Relaxed structures: Pmmn CuTe(001) on P63/mmc Pm(0001)

10 cells of CuTe(001) on 11 of Pm(0001), with [100] along [1-100]; the film is strained by +1.1% and −0.8% in the plane and −0.2% along its normal. The learned potential PET-MAD placed the film on the substrate, for up to three pairs of terminations. DFT then relaxed up to 6 Å on each side of the interface, with the rest of the substrate held and the rest of the film rigid, and the same atoms of each slab alone.

The interface (40 Cu, 44 Pm and 40 Te atoms), relaxed in r2SCAN+rVV10:
124
Lattice="0 6.3401 0 -20.1326 -3.1701 0 0 0 35.84" pbc="T T F"
Pm -20.117 -1.063 6.882
Pm -16.457 -1.063 6.882
Pm -12.796 -1.063 6.882
Pm -9.136 -1.063 6.882
Pm -18.287 2.107 6.882
Pm -14.627 2.107 6.882
Pm -10.966 2.107 6.882
Pm -7.306 2.107 6.882
Pm -3.645 2.107 6.882
Pm -5.476 5.277 6.882
Pm -1.815 5.277 6.882
Pm -18.283 -0.009 9.74
Pm -14.623 -0.009 9.74
Pm -10.962 -0.009 9.74
Pm -7.302 -0.009 9.74
Pm -3.641 -0.009 9.74
Pm -20.113 3.161 9.74
Pm -16.453 3.161 9.74
Pm -12.792 3.161 9.74
Pm -9.132 3.161 9.74
Pm -5.472 3.161 9.74
Pm -1.811 3.161 9.74
Pm -9.107 1.175 12.641
Pm -16.466 1.148 12.682
Pm -5.442 1.11 12.719
Pm -20.123 1.161 12.678
Pm -12.802 1.169 12.653
Pm -7.343 4.316 12.664
Pm -3.658 4.364 12.666
Pm -1.835 1.065 12.833
Pm -10.988 4.254 12.774
Pm -18.303 -2.127 12.866
Pm -14.617 -2.135 12.851
Pm -14.611 0.081 15.439
Pm -10.973 0.091 15.418
Pm -5.481 3.274 15.43
Pm -1.882 3.253 15.441
Pm -18.323 0.083 15.457
Pm -7.42 0.107 15.5
Pm -8.996 3.291 15.637
Pm -3.874 0.136 15.863
Pm -0.137 0.145 16.024
Pm -12.621 3.313 16.006
Pm -16.442 3.318 16.066
Te -6.298 1.675 18.016
Te -6.327 4.845 18.029
Te -14.417 -1.465 18.138
Te -10.37 -1.481 18.063
Te -14.41 1.68 18.132
Te -10.353 1.679 18.059
Te -2.242 1.7 18.121
Te -2.262 4.851 18.113
Te -18.392 -1.468 18.156
Te -18.397 1.683 18.15
Cu -12.371 -1.656 19.82
Cu -4.294 1.556 19.806
Cu -8.339 1.68 19.801
Cu -12.368 1.842 19.817
Cu -8.329 4.84 19.806
Cu -4.325 4.972 19.807
Cu -16.395 -1.656 19.897
Cu -0.281 1.53 19.889
Cu -16.402 1.853 19.892
Cu -0.277 5.004 19.882
Cu -10.357 0.093 20.312
Cu -6.314 3.215 20.297
Cu -18.408 0.09 20.394
Cu -14.389 0.093 20.366
Cu -6.34 0.136 20.381
Cu -10.329 3.259 20.419
Cu -2.296 3.279 20.357
Cu -2.306 0.081 20.519
Cu -18.41 3.278 20.584
Cu -14.376 3.264 20.573
Te -16.387 0.104 21.936
Te -12.348 0.097 21.876
Te -8.357 0.091 21.922
Te -8.296 3.265 21.929
Te -4.332 3.269 21.877
Te -0.3 3.272 21.934
Te -4.358 0.094 22.005
Te -12.313 3.266 22.043
Te -0.31 0.1 22.1
Te -16.387 3.271 22.12
Te -18.408 -1.461 25.146
Te -14.382 -1.461 25.146
Te -10.355 -1.461 25.146
Te -18.408 1.709 25.146
Te -14.382 1.709 25.146
Te -10.355 1.709 25.146
Te -6.329 1.709 25.146
Te -2.302 1.709 25.146
Te -6.329 4.879 25.146
Te -2.302 4.879 25.146
Cu -16.39 -1.451 26.78
Cu -12.364 -1.451 26.78
Cu -16.39 1.719 26.78
Cu -12.364 1.719 26.78
Cu -8.338 1.719 26.78
Cu -4.311 1.719 26.78
Cu -0.284 1.719 26.78
Cu -8.338 4.89 26.78
Cu -4.311 4.889 26.78
Cu -0.284 4.889 26.78
Cu -18.41 0.127 27.33
Cu -14.383 0.126 27.33
Cu -10.357 0.126 27.33
Cu -6.33 0.126 27.33
Cu -2.304 0.127 27.33
Cu -18.41 3.297 27.33
Cu -14.383 3.297 27.33
Cu -10.357 3.297 27.33
Cu -6.33 3.297 27.33
Cu -2.304 3.297 27.33
Te -16.4 0.123 28.971
Te -12.374 0.122 28.971
Te -8.347 0.122 28.971
Te -4.321 0.123 28.971
Te -0.294 0.123 28.971
Te -16.4 3.292 28.971
Te -12.374 3.293 28.971
Te -8.347 3.292 28.971
Te -4.321 3.292 28.971
Te -0.294 3.292 28.971

The strained slab of Pmmn CuTe(001) alone (40 Cu and 40 Te atoms), relaxed in r2SCAN+rVV10:
80
Lattice="0 6.3401 0 -20.1326 -3.1701 0 0 0 24" pbc="T T F"
Te -18.403 -1.363 6.612
Te -14.377 -1.363 6.612
Te -10.35 -1.363 6.612
Te -18.404 1.807 6.612
Te -14.377 1.807 6.612
Te -10.35 1.807 6.612
Te -6.324 1.807 6.612
Te -2.297 1.807 6.612
Te -6.324 4.977 6.612
Te -2.297 4.977 6.612
Cu -16.39 -1.362 8.242
Cu -12.363 -1.363 8.242
Cu -16.39 1.808 8.242
Cu -12.363 1.808 8.242
Cu -8.337 1.808 8.242
Cu -4.31 1.808 8.242
Cu -0.284 1.808 8.242
Cu -8.337 4.978 8.242
Cu -4.31 4.978 8.242
Cu -0.284 4.978 8.242
Cu -18.403 0.223 8.79
Cu -14.377 0.223 8.79
Cu -10.35 0.223 8.79
Cu -6.324 0.223 8.79
Cu -2.297 0.223 8.79
Cu -18.403 3.393 8.79
Cu -14.377 3.393 8.79
Cu -10.35 3.393 8.79
Cu -6.324 3.393 8.79
Cu -2.297 3.393 8.79
Te -16.39 0.222 10.412
Te -12.364 0.222 10.412
Te -8.337 0.222 10.412
Te -4.311 0.222 10.412
Te -0.284 0.222 10.412
Te -16.39 3.392 10.412
Te -12.364 3.392 10.412
Te -8.337 3.392 10.412
Te -4.311 3.392 10.412
Te -0.284 3.392 10.412
Te -18.402 -1.365 13.526
Te -14.375 -1.365 13.526
Te -10.348 -1.365 13.526
Te -18.402 1.805 13.526
Te -14.375 1.805 13.526
Te -10.348 1.805 13.526
Te -6.322 1.805 13.526
Te -2.296 1.805 13.526
Te -6.322 4.975 13.526
Te -2.296 4.975 13.526
Cu -16.384 -1.355 15.159
Cu -12.357 -1.355 15.159
Cu -16.384 1.815 15.159
Cu -12.357 1.815 15.159
Cu -8.331 1.815 15.159
Cu -4.304 1.815 15.159
Cu -0.278 1.815 15.159
Cu -8.331 4.985 15.159
Cu -4.304 4.985 15.159
Cu -0.278 4.986 15.159
Cu -18.403 0.222 15.709
Cu -14.377 0.222 15.709
Cu -10.35 0.222 15.709
Cu -6.324 0.223 15.709
Cu -2.297 0.223 15.709
Cu -18.403 3.393 15.709
Cu -14.377 3.393 15.709
Cu -10.35 3.393 15.709
Cu -6.324 3.393 15.709
Cu -2.297 3.393 15.709
Te -16.394 0.218 17.351
Te -12.367 0.218 17.351
Te -8.341 0.219 17.351
Te -4.314 0.218 17.351
Te -0.288 0.218 17.351
Te -16.394 3.388 17.351
Te -12.367 3.388 17.351
Te -8.341 3.389 17.351
Te -4.314 3.388 17.351
Te -0.288 3.389 17.351
